Relaxed structures from a DFT study of interstitial C near the interface of SiO2 on 4H-SiC(1-100)

They can include metastable forms and reference structures, such as a clean host or a free molecule. Learned potentials proposed many of the starting structures, and made any amorphous part.

A periodic cell (C81H4O69Si112, charge +1, net moment 1 μB), relaxed in r2SCAN:
266
Lattice="12.3112 0 0 0 10.0772 0 -0.1149 0.7693 25.09" pbc="T T T"
C 4.606 7.218 0.148
Si 7.623 5.19 0.189
Si 4.53 5.304 0.174
C 7.758 7.096 0.202
C 1.491 7.209 0.238
H 3.038 10.059 0.17
Si 1.482 5.319 0.314
Si 10.751 5.172 0.353
C 10.741 7.064 0.375
Si 6.16 7.8 1.05
Si 6.095 2.72 1.137
Si 3.029 2.813 1.129
C 6.075 4.605 1.059
C 9.154 4.571 1.135
Si 3.058 7.792 1.124
Si 9.184 2.727 1.225
Si 12.297 2.68 1.157
C 12.303 4.566 1.18
C 3.036 4.706 1.191
Si 9.21 7.788 1.195
Si 12.283 7.79 1.179
C 3.044 9.661 1.195
C 6.165 9.684 1.157
C 9.19 9.684 1.173
C 12.235 9.669 1.189
Si 1.499 0.227 2.035
Si 4.593 0.234 2.018
C 1.528 2.119 2.037
C 4.552 2.133 2.013
Si 7.663 0.22 2.083
Si 10.721 0.217 2.084
C 7.632 2.116 2.07
C 10.743 2.112 2.071
Si 6.109 5.249 2.878
Si 9.179 5.244 2.917
Si 12.285 5.234 2.95
C 6.145 7.149 2.858
C 12.288 7.135 2.945
C 3.055 7.173 2.921
Si 3.046 5.285 2.951
C 9.202 7.141 2.951
Si 1.512 2.743 3.817
Si 4.571 2.745 3.801
Si 7.65 2.739 3.828
Si 10.74 2.738 3.83
C 4.585 4.636 3.818
C 7.643 4.627 3.809
C 10.728 4.625 3.822
Si 1.516 7.783 3.823
Si 4.602 7.787 3.785
Si 7.658 7.768 3.813
Si 10.746 7.766 3.826
C 1.498 9.671 3.82
C 4.593 9.675 3.806
C 7.665 9.656 3.845
C 10.731 9.655 3.843
C 1.513 4.633 3.852
Si 3.046 0.222 4.691
Si 6.122 0.22 4.703
Si 9.201 0.215 4.722
Si 12.271 0.222 4.703
C 3.042 2.119 4.709
C 6.111 2.115 4.699
C 9.199 2.113 4.719
C 12.278 2.12 4.712
Si 1.507 5.265 5.624
Si 4.588 5.265 5.592
Si 7.657 5.26 5.59
Si 10.737 5.261 5.597
C 1.516 7.16 5.62
C 4.596 7.161 5.587
C 7.659 7.152 5.603
C 10.745 7.15 5.603
Si 3.039 2.75 6.476
Si 6.122 2.74 6.463
Si 9.206 2.739 6.489
Si 12.268 2.751 6.481
C 3.054 4.64 6.518
C 6.118 4.629 6.483
C 9.204 4.627 6.489
C 12.268 4.638 6.513
Si 3.062 7.785 6.495
Si 6.125 7.779 6.492
Si 9.209 7.776 6.478
Si 12.274 7.782 6.489
C 3.038 9.674 6.479
C 6.127 9.665 6.483
C 9.209 9.664 6.496
C 12.263 9.67 6.476
Si 1.478 0.24 7.334
C 4.585 2.116 7.341
Si 4.585 10.293 7.343
Si 10.741 0.226 7.385
C 1.487 2.136 7.365
C 7.661 2.11 7.36
C 10.745 2.125 7.403
Si 7.672 10.295 7.358
Si 3.056 5.272 8.304
Si 6.125 5.262 8.251
Si 9.214 5.258 8.264
Si 12.263 5.272 8.295
C 3.064 7.165 8.312
C 6.13 7.154 8.291
C 9.221 7.15 8.255
C 12.266 7.16 8.283
Si 7.664 2.734 9.124
Si 1.471 2.768 9.132
Si 4.593 2.752 9.086
C 7.661 4.618 9.108
Si 1.49 7.81 9.127
Si 7.699 7.768 9.137
C 1.449 9.687 9.095
C 4.58 9.65 9.127
C 7.686 9.655 9.134
Si 10.744 2.752 9.188
C 4.614 4.642 9.202
C 10.731 4.641 9.228
C 1.496 4.665 9.196
Si 4.606 7.766 9.224
Si 10.732 7.783 9.178
C 10.743 9.672 9.173
C 3.038 2.108 9.904
Si 2.995 10.309 9.882
C 6.104 2.089 9.969
C 9.192 2.109 10.033
Si 6.139 10.29 9.952
Si 9.21 10.305 10.046
C -0.021 2.146 10.121
Si 12.261 10.319 10.076
Si 7.676 5.222 10.857
C 7.794 7.123 10.911
C 1.5 7.291 10.943
Si 4.699 5.203 11.035
Si 1.532 5.318 10.977
Si 10.734 5.285 11.038
C 10.728 7.173 10.991
C 4.821 7.096 11.064
Si 3.009 2.688 11.623
C 2.868 9.595 11.594
Si 6.078 2.636 11.737
C 2.439 8.147 11.747
C 6.167 9.657 11.722
Si 9.21 2.705 11.807
C 3.076 4.58 11.807
C 9.14 4.575 11.806
Si 6.365 7.791 11.789
Si 12.236 7.815 11.834
C 9.208 9.717 11.84
Si -0.03 2.802 11.937
C 6.226 4.507 11.887
Si 9.233 7.84 11.879
C 12.233 9.67 11.89
C -0.012 4.702 11.952
Si 4.502 10.163 12.326
C 4.481 1.924 12.592
Si 3.855 7.535 12.594
C 1.575 2.064 12.66
C 7.613 2.112 12.658
C 10.727 2.13 12.735
Si 1.488 10.261 12.681
Si 7.651 10.338 12.689
Si 10.73 10.339 12.81
O 8.698 4.951 13.175
O -0.033 7.136 13.327
O 6.511 7.485 13.42
H 4.351 8.826 13.425
O 9.068 7.586 13.517
Si 7.159 4.438 13.552
Si 3.105 5.055 13.602
Si 0.134 5.541 13.642
O 3.958 6.423 13.717
H 10.649 2.527 13.758
O 7.309 2.823 13.911
O 2.083 2.455 13.984
Si 3.739 2.47 14.196
O 1.638 5.291 14.204
O 1.827 9.745 14.188
O 7.61 9.713 14.196
O 4.045 4.047 14.434
Si 7.743 8.086 14.351
O 10.802 9.87 14.378
O 11.444 5.107 14.825
O 6.62 5.129 14.868
O 4.174 1.793 15.566
O 2.811 7.755 15.702
Si 1.78 9.019 15.652
O 7.679 7.783 15.929
O 0.249 8.544 15.89
Si 11.183 9.412 15.897
O 11.058 3.068 16.43
Si 11.363 4.659 16.384
Si 6.092 5.1 16.397
O 5.038 6.333 16.505
O 9.972 8.631 16.592
O 11.508 0.588 16.838
Si 3.966 7.483 16.842
O 2.285 10.081 16.772
Si 4.21 2.72 16.932
O 5.498 3.67 16.882
O 2.969 3.751 17.081
O 0.483 4.891 17.146
O 10.125 5.404 17.09
O 4.617 8.974 17.118
O 7.406 5.214 17.282
Si 8.524 8.32 17.254
Si 11.694 2.018 17.49
O 0.935 2.382 17.755
Si 3.588 10.1 17.763
Si 1.557 3.876 17.855
O 7.786 9.611 17.95
O 4.195 1.511 18.013
Si 8.795 5.487 18.02
O 3.185 7.074 18.204
O 8.679 7.101 18.34
O 11.003 2.158 18.933
O 8.892 4.333 19.167
O 3.159 9.538 19.218
O 1.841 4.316 19.38
Si 8.021 10.179 19.495
Si 3.315 7.956 19.568
O 9.596 9.759 19.6
O 7.896 1.76 19.792
O 4.816 7.713 20.111
Si 8.562 3.223 20.34
O 11.693 8.133 20.348
O 7.003 9.285 20.446
Si 11.28 2.149 20.536
O 2.088 7.545 20.504
Si 10.676 9.357 20.733
Si 1.213 4.323 20.875
O 0.212 3.06 21.003
Si 6.096 8.04 21.047
O 11.546 10.701 21.021
O 9.908 2.767 21.125
O 0.374 5.708 21.067
Si 0.6 7.316 21.087
O 6.926 6.656 21.24
O 7.79 4.166 21.453
O 9.67 8.986 21.936
O 2.439 4.144 21.951
Si 7.801 5.64 22.169
O 9.233 6.436 22.357
O 5.461 8.345 22.497
O 0.605 7.897 22.583
Si 9.363 7.908 23.066
O 2.925 8.983 23.108
Si 2.744 4.523 23.494
Si 1.396 8.808 23.639
Si 4.467 8.944 23.598
O 7.308 5.476 23.721
O 0.758 10.322 23.677
O 4.969 10.507 23.727
O 4.094 5.437 23.758
O 7.642 0.929 23.853
O 10.491 0.902 23.883
O 1.46 5.44 23.908
O 7.982 8.264 23.897
H 10.695 5.518 24.035
O 10.636 8.154 24.048
Si 6.165 1.142 24.547
Si 11.981 1.065 24.557
Si 9.066 1.237 24.592
O 2.859 3.281 24.577
O 5.949 2.751 24.75
O -0.091 2.684 24.767
O 9.075 2.858 24.814

A periodic cell (C81H4O69Si112, charge -2), relaxed in r2SCAN:
266
Lattice="12.3112 0 0 0 10.0772 0 -0.1149 0.7693 25.09" pbc="T T T"
C 4.629 7.196 0.148
Si 7.645 5.171 0.19
Si 4.549 5.281 0.169
C 7.781 7.075 0.205
C 1.512 7.191 0.232
H 3.061 10.035 0.164
Si 1.5 5.3 0.316
Si 10.773 5.15 0.351
C 10.764 7.042 0.366
C 6.096 4.58 1.048
Si 6.121 2.695 1.133
Si 3.05 2.789 1.119
C 9.177 4.547 1.123
Si 3.08 7.77 1.131
Si 6.186 7.777 1.058
Si 0.008 2.658 1.158
Si 9.21 2.703 1.221
C 0.012 4.544 1.173
C 3.057 4.684 1.179
Si 9.238 7.764 1.198
Si 12.304 7.768 1.184
C 3.069 9.638 1.188
C 12.258 9.647 1.184
C 6.193 9.66 1.15
C 9.218 9.66 1.165
Si 1.525 0.202 2.04
Si 4.618 0.21 2.019
C 1.552 2.095 2.023
C 4.576 2.109 1.995
Si 7.693 0.195 2.085
Si 10.746 0.193 2.092
C 7.66 2.092 2.058
C 10.766 2.088 2.064
Si 6.135 5.224 2.881
Si 9.206 5.22 2.919
C 0 7.111 2.939
C 3.079 7.147 2.914
C 6.174 7.124 2.851
C 9.234 7.116 2.944
Si -0.003 5.209 2.955
Si 3.071 5.258 2.951
Si 1.538 2.715 3.818
Si 4.598 2.719 3.799
Si 7.679 2.713 3.827
Si 10.766 2.711 3.835
C 1.537 4.606 3.839
C 4.611 4.61 3.804
C 7.671 4.601 3.797
C 10.752 4.599 3.813
Si 7.691 7.743 3.818
Si 10.774 7.739 3.844
Si 1.54 7.756 3.833
Si 4.628 7.762 3.792
C 1.525 9.644 3.81
C 7.7 9.631 3.831
C 10.757 9.628 3.839
C 4.624 9.65 3.791
Si -0.012 0.191 4.715
Si 3.075 0.194 4.697
Si 6.158 0.195 4.7
Si 9.23 0.187 4.739
C -0.007 2.09 4.698
C 3.071 2.091 4.689
C 6.143 2.091 4.679
C 9.225 2.086 4.712
Si 1.532 5.237 5.628
Si 4.614 5.239 5.595
Si 7.686 5.235 5.595
Si 10.762 5.233 5.606
C 1.54 7.131 5.609
C 4.623 7.135 5.573
C 7.695 7.126 5.587
C 10.774 7.122 5.61
Si -0.011 2.715 6.486
Si 3.069 2.717 6.475
Si 6.155 2.717 6.46
Si 9.236 2.708 6.501
C -0.02 4.605 6.496
C 3.078 4.609 6.498
C 6.149 4.605 6.465
C 9.23 4.599 6.482
Si -0.001 7.75 6.523
Si 9.235 7.748 6.504
Si 3.084 7.758 6.506
Si 6.159 7.756 6.487
C -0.018 9.635 6.467
C 3.076 9.646 6.46
C 6.171 9.642 6.45
C 9.239 9.636 6.502
C 1.517 2.088 7.335
C 4.625 2.095 7.306
Si 4.636 10.273 7.332
C 7.69 2.085 7.354
C 10.776 2.088 7.393
Si 1.515 10.266 7.352
Si 7.696 10.266 7.382
Si 10.783 10.264 7.409
Si -0.022 5.24 8.299
Si 3.08 5.241 8.305
Si 6.148 5.246 8.251
Si 9.236 5.23 8.279
C 0 7.127 8.302
C 3.089 7.133 8.285
C 6.165 7.133 8.251
C 9.239 7.123 8.272
Si 1.515 2.715 9.119
Si 4.626 2.74 9.07
Si 7.689 2.708 9.138
C 1.508 4.6 9.15
C 7.682 4.597 9.103
C 1.511 9.641 9.084
C 4.658 9.639 9.061
C 7.704 9.64 9.15
Si 10.788 2.701 9.2
C 4.642 4.624 9.175
C 10.755 4.596 9.213
Si 10.768 7.747 9.201
Si 1.564 7.762 9.225
Si 4.633 7.763 9.187
Si 7.697 7.755 9.165
C 10.795 9.635 9.181
C 3.089 2.094 9.833
Si 3.096 10.287 9.887
C 6.132 2.083 9.962
C 9.226 2.072 10.027
Si 6.137 10.274 10.018
C 0.021 2.084 10.104
Si 0.045 10.246 10.124
Si 9.252 10.262 10.052
Si 1.509 5.213 10.95
Si 7.667 5.232 10.861
C 7.701 7.128 10.943
Si 4.647 5.24 11.023
Si 10.75 5.236 11.034
C 1.545 7.087 10.998
C 4.676 7.142 10.97
C 10.74 7.125 10.998
C 2.844 9.584 11.423
Si 3.074 2.599 11.587
Si 6.085 2.668 11.728
C 3.052 4.498 11.739
Si 9.245 2.666 11.812
C 9.144 4.544 11.784
Si 0.003 7.741 11.838
Si 6.183 7.814 11.846
C 6.188 9.678 11.781
C 9.256 9.672 11.827
Si 0.032 2.696 11.935
C 6.228 4.545 11.871
C -0.028 4.597 11.943
Si 3.152 7.78 11.946
Si 9.208 7.796 11.869
C -0.013 9.585 11.928
C 1.657 1.98 12.638
C 4.557 2.058 12.6
C 7.632 2.102 12.639
C 10.766 2.043 12.728
Si 7.708 10.309 12.67
Si 1.645 10.148 12.781
Si 10.789 10.238 12.811
C 3.341 9.362 12.891
Si 4.851 10.301 12.988
O 8.719 4.916 13.162
O 3.405 6.715 13.258
O 12.241 7.06 13.34
Si 7.169 4.432 13.525
Si 2.996 5.2 13.461
O 6.427 7.505 13.476
O 9.021 7.505 13.502
Si 0.095 5.463 13.62
H 10.71 2.448 13.748
O 2.133 2.525 13.929
O 7.334 2.821 13.9
Si 3.77 2.707 14.118
O 1.559 5.168 14.221
O 7.771 9.692 14.189
Si 7.718 8.07 14.324
H 5.504 10.324 14.313
O 4.021 4.315 14.376
O 10.731 9.755 14.39
O 1.217 9.942 14.416
O 11.361 5.073 14.803
O 6.67 5.114 14.877
O 4.136 2.015 15.52
O 2.709 7.864 15.673
Si 1.607 9.082 15.705
O 7.644 7.788 15.928
Si 11.139 9.386 15.91
O 0.149 8.46 16.13
Si 6.022 5.196 16.347
Si 11.255 4.693 16.359
O 4.994 6.459 16.367
O 10.94 3.108 16.469
Si 3.915 7.6 16.729
O 9.909 8.685 16.67
O 11.447 0.626 16.794
Si 4.118 2.853 16.899
O 5.393 3.821 16.932
O 2.181 10.109 16.857
O 10.006 5.45 17.047
O 2.871 3.876 17.065
O 4.572 9.084 17.054
O 0.347 4.948 17.178
Si 8.457 8.342 17.247
O 7.28 5.315 17.33
Si 11.636 2.038 17.456
O 0.868 2.442 17.724
Si 3.541 10.185 17.732
Si 1.462 3.946 17.823
O 4.1 1.62 17.968
Si 8.702 5.538 18.003
O 7.716 9.63 17.971
O 3.214 7.154 18.144
O 8.617 7.142 18.372
O 10.978 2.147 18.93
O 8.831 4.357 19.139
O 3.235 9.606 19.228
O 1.778 4.349 19.363
Si 3.335 8.01 19.511
Si 7.984 10.196 19.494
O 9.561 9.791 19.618
O 7.858 1.779 19.792
O 4.81 7.713 20.114
Si 8.53 3.245 20.31
O 11.69 8.171 20.343
O 2.085 7.593 20.434
Si 11.254 2.172 20.521
O 6.986 9.307 20.476
Si 10.658 9.382 20.728
Si 1.187 4.349 20.863
O 11.517 0.652 21.034
O 0.174 3.094 21.009
Si 6.089 8.042 21.042
O 9.879 2.8 21.101
O 0.376 5.748 21.069
Si 0.615 7.355 21.053
O 6.933 6.664 21.231
O 7.766 4.173 21.445
O 2.423 4.151 21.935
O 9.672 8.979 21.938
Si 7.801 5.645 22.16
O 9.243 6.426 22.341
O 5.47 8.316 22.505
O 0.639 7.915 22.558
Si 9.379 7.893 23.063
O 2.95 8.979 23.113
Si 2.748 4.517 23.481
Si 1.421 8.8 23.642
Si 4.489 8.926 23.609
O 4.103 5.425 23.742
O 7.32 5.476 23.712
O 0.785 10.315 23.676
O 5 10.487 23.72
O 7.67 0.907 23.847
O 10.516 0.88 23.878
O 1.468 5.435 23.901
O 8.002 8.243 23.896
H 10.718 5.505 24.029
O 10.66 8.129 24.035
Si 12.003 1.047 24.562
Si 6.196 1.118 24.55
Si 9.093 1.213 24.594
O 2.871 3.27 24.555
O 5.98 2.728 24.738
O -0.073 2.667 24.76
O 9.103 2.836 24.804

A periodic cell (C81H4O69Si112, charge +2), relaxed in r2SCAN:
266
Lattice="12.3112 0 0 0 10.0772 0 -0.1149 0.7693 25.09" pbc="T T T"
C 4.607 7.212 0.14
Si 7.619 5.186 0.191
Si 4.529 5.298 0.174
C 7.753 7.092 0.208
C 1.486 7.204 0.235
H 3.036 10.057 0.17
Si 1.478 5.314 0.313
Si 10.746 5.168 0.352
C 10.736 7.06 0.371
Si 6.094 2.714 1.139
Si 3.027 2.807 1.132
C 6.073 4.599 1.061
C 9.151 4.568 1.139
Si 3.056 7.788 1.119
Si 6.159 7.796 1.052
Si 9.184 2.724 1.232
Si 12.294 2.677 1.161
C 12.298 4.563 1.18
C 3.034 4.701 1.19
Si 9.21 7.785 1.199
Si 12.277 7.786 1.178
C 3.043 9.657 1.194
C 6.166 9.679 1.158
C 9.192 9.68 1.179
C 12.233 9.665 1.192
Si 1.498 0.222 2.036
Si 4.593 0.23 2.017
C 1.526 2.115 2.04
C 4.551 2.128 2.014
Si 7.664 0.215 2.086
Si 10.722 0.213 2.093
C 7.632 2.112 2.075
C 10.743 2.108 2.08
Si 6.109 5.244 2.879
Si 9.18 5.241 2.923
Si 3.045 5.28 2.95
C 6.146 7.144 2.86
C 12.283 7.131 2.946
C 3.054 7.169 2.919
Si 12.282 5.23 2.951
C 9.204 7.137 2.96
Si 1.511 2.739 3.819
Si 4.571 2.741 3.801
Si 7.65 2.736 3.832
Si 10.741 2.733 3.838
C 4.584 4.631 3.817
C 7.643 4.624 3.817
C 10.729 4.621 3.831
Si 1.512 7.778 3.819
Si 4.603 7.783 3.78
Si 7.659 7.764 3.817
Si 10.748 7.761 3.84
C 1.498 9.666 3.822
C 4.595 9.671 3.805
C 7.668 9.652 3.849
C 1.51 4.628 3.853
C 10.734 9.649 3.856
Si 3.046 0.219 4.687
Si 6.125 0.218 4.7
Si 9.202 0.211 4.729
Si 12.276 0.216 4.713
C 3.043 2.115 4.71
C 6.111 2.112 4.704
C 9.2 2.108 4.728
C 12.281 2.114 4.723
Si 1.505 5.261 5.622
Si 4.588 5.261 5.589
Si 7.657 5.257 5.597
Si 10.739 5.256 5.608
C 7.661 7.149 5.614
C 10.748 7.146 5.629
C 1.511 7.155 5.616
C 4.596 7.158 5.582
Si 3.041 2.746 6.474
Si 6.123 2.741 6.464
Si 9.209 2.736 6.495
Si 12.274 2.744 6.49
C 3.052 4.634 6.514
C 6.116 4.629 6.489
C 9.205 4.625 6.501
C 12.273 4.632 6.526
Si -0.026 7.774 6.512
Si 3.058 7.781 6.475
Si 6.122 7.777 6.489
Si 9.207 7.771 6.499
C 3.044 9.671 6.476
C 6.133 9.664 6.48
C 9.212 9.659 6.51
C 12.273 9.662 6.496
Si 1.494 0.227 7.345
Si 4.594 0.224 7.326
C 4.586 2.122 7.345
C 1.495 2.123 7.376
C 7.662 2.108 7.367
C 10.75 2.118 7.414
Si 7.673 10.294 7.361
Si 10.746 10.296 7.39
Si 3.056 5.267 8.291
Si 6.117 5.26 8.255
Si 9.212 5.254 8.276
Si 12.271 5.26 8.309
C 9.212 7.147 8.293
C -0.024 7.151 8.329
C 3.06 7.159 8.274
C 6.12 7.151 8.296
Si 7.668 2.737 9.124
Si 1.483 2.752 9.137
Si 4.595 2.76 9.089
C 7.655 4.619 9.116
C 1.482 9.666 9.124
C 4.602 9.656 9.096
C 7.687 9.656 9.148
Si 10.75 2.743 9.195
C 1.507 4.646 9.205
C 10.735 4.631 9.241
C 4.601 4.654 9.216
Si 1.54 7.782 9.169
Si 4.58 7.775 9.18
Si 7.67 7.768 9.162
Si 10.737 7.772 9.199
C 10.75 9.663 9.183
C 3.05 2.088 9.925
Si 3.047 10.283 9.882
Si 6.14 10.297 9.947
C 6.106 2.098 9.972
C 9.195 2.106 10.04
Si 9.216 10.302 10.049
C -0.008 2.127 10.132
Si -0.034 10.302 10.059
Si 7.647 5.24 10.857
Si 1.554 5.294 10.983
Si 4.609 5.279 11.042
Si 10.735 5.272 11.045
C 7.654 7.138 10.954
C 1.683 7.238 11.017
C 10.742 7.162 11.027
C 4.462 7.235 11.074
Si 3.03 2.682 11.633
C 3.038 9.495 11.607
Si 6.081 2.686 11.721
C 3.039 7.911 11.685
C 6.164 9.669 11.743
Si 9.214 2.712 11.807
C 3.065 4.553 11.832
C 9.126 4.586 11.802
Si 0.016 7.772 11.83
C 9.215 9.709 11.846
Si -0.01 2.769 11.945
C 6.187 4.567 11.882
Si 6.148 7.801 11.851
Si 9.18 7.828 11.893
C -0.043 9.629 11.873
C 0 4.678 11.965
Si 4.562 10.241 12.325
Si 1.56 10.186 12.54
C 4.51 1.965 12.596
C 7.606 2.138 12.649
C 1.617 1.981 12.668
C 10.739 2.11 12.735
Si 7.659 10.354 12.689
Si 10.75 10.315 12.79
O 8.693 4.961 13.175
O 0.049 7.128 13.349
Si 7.149 4.463 13.534
O 6.409 7.536 13.477
O 9.001 7.586 13.53
Si 3.134 5.06 13.597
Si 0.152 5.516 13.646
Si 3.321 7.893 13.654
H 10.665 2.489 13.764
O 3.968 6.429 13.811
H 4.392 9.018 13.755
O 7.289 2.848 13.903
O 2.116 2.261 14.032
O 1.963 9.378 14.021
Si 3.767 2.449 14.203
O 1.662 5.275 14.219
O 7.601 9.742 14.202
O 4.027 4.027 14.444
Si 7.685 8.11 14.356
O 10.841 9.846 14.365
O 11.461 5.118 14.838
O 6.601 5.154 14.849
O 2.925 7.829 15.505
O 4.233 1.798 15.58
Si 1.746 9.051 15.654
O 7.65 7.811 15.939
O 0.257 8.556 15.892
Si 11.158 9.427 15.898
O 11.071 3.081 16.44
Si 11.387 4.67 16.398
Si 6.152 5.1 16.39
O 5.1 6.354 16.532
O 9.964 8.644 16.598
O 2.324 10.108 16.692
O 11.546 0.599 16.812
Si 4.066 7.511 16.83
Si 4.243 2.751 16.93
O 5.528 3.698 16.898
O 4.64 9.021 17.049
O 2.991 3.761 17.083
O 0.519 4.894 17.14
O 10.181 5.434 17.131
O 7.479 5.206 17.238
Si 8.507 8.333 17.26
Si 11.707 2.026 17.494
O 0.956 2.379 17.744
Si 3.62 10.141 17.736
Si 1.578 3.875 17.863
O 7.771 9.627 17.944
O 4.213 1.538 18.012
Si 8.833 5.498 18.036
O 3.107 7.172 18.072
O 8.673 7.111 18.341
O 11.013 2.143 18.93
O 8.9 4.338 19.172
O 3.145 9.558 19.155
O 1.859 4.313 19.384
Si 3.277 7.974 19.516
Si 8.002 10.184 19.499
O 9.575 9.757 19.599
O 7.883 1.764 19.793
O 4.787 7.7 20.015
Si 8.555 3.226 20.347
O 11.658 8.122 20.348
O 2.044 7.553 20.419
O 6.964 9.274 20.416
Si 11.278 2.141 20.54
Si 10.651 9.355 20.741
Si 1.217 4.316 20.881
O 0.215 3.053 20.989
Si 6.056 8.023 21.006
O 11.536 10.691 21.016
O 9.905 2.764 21.118
O 0.376 5.702 21.054
Si 0.576 7.312 21.075
O 6.882 6.639 21.212
O 7.778 4.168 21.449
O 9.64 9 21.941
O 2.439 4.138 21.954
Si 7.774 5.646 22.162
O 9.2 6.453 22.331
O 5.39 8.327 22.434
O 0.619 7.896 22.563
Si 9.337 7.913 23.067
O 2.915 8.993 23.108
Si 2.743 4.516 23.501
Si 1.389 8.807 23.64
Si 4.459 8.937 23.588
O 7.296 5.484 23.717
O 0.745 10.316 23.674
O 4.989 10.487 23.713
O 4.093 5.429 23.757
O 7.647 0.927 23.855
O 10.489 0.899 23.884
O 1.457 5.434 23.907
O 7.957 8.262 23.897
H 10.682 5.516 24.033
O 10.619 8.146 24.041
Si 6.17 1.134 24.548
Si 11.976 1.062 24.562
Si 9.067 1.236 24.599
O 2.856 3.273 24.579
O -0.094 2.681 24.771
O 5.948 2.743 24.751
O 9.077 2.857 24.82
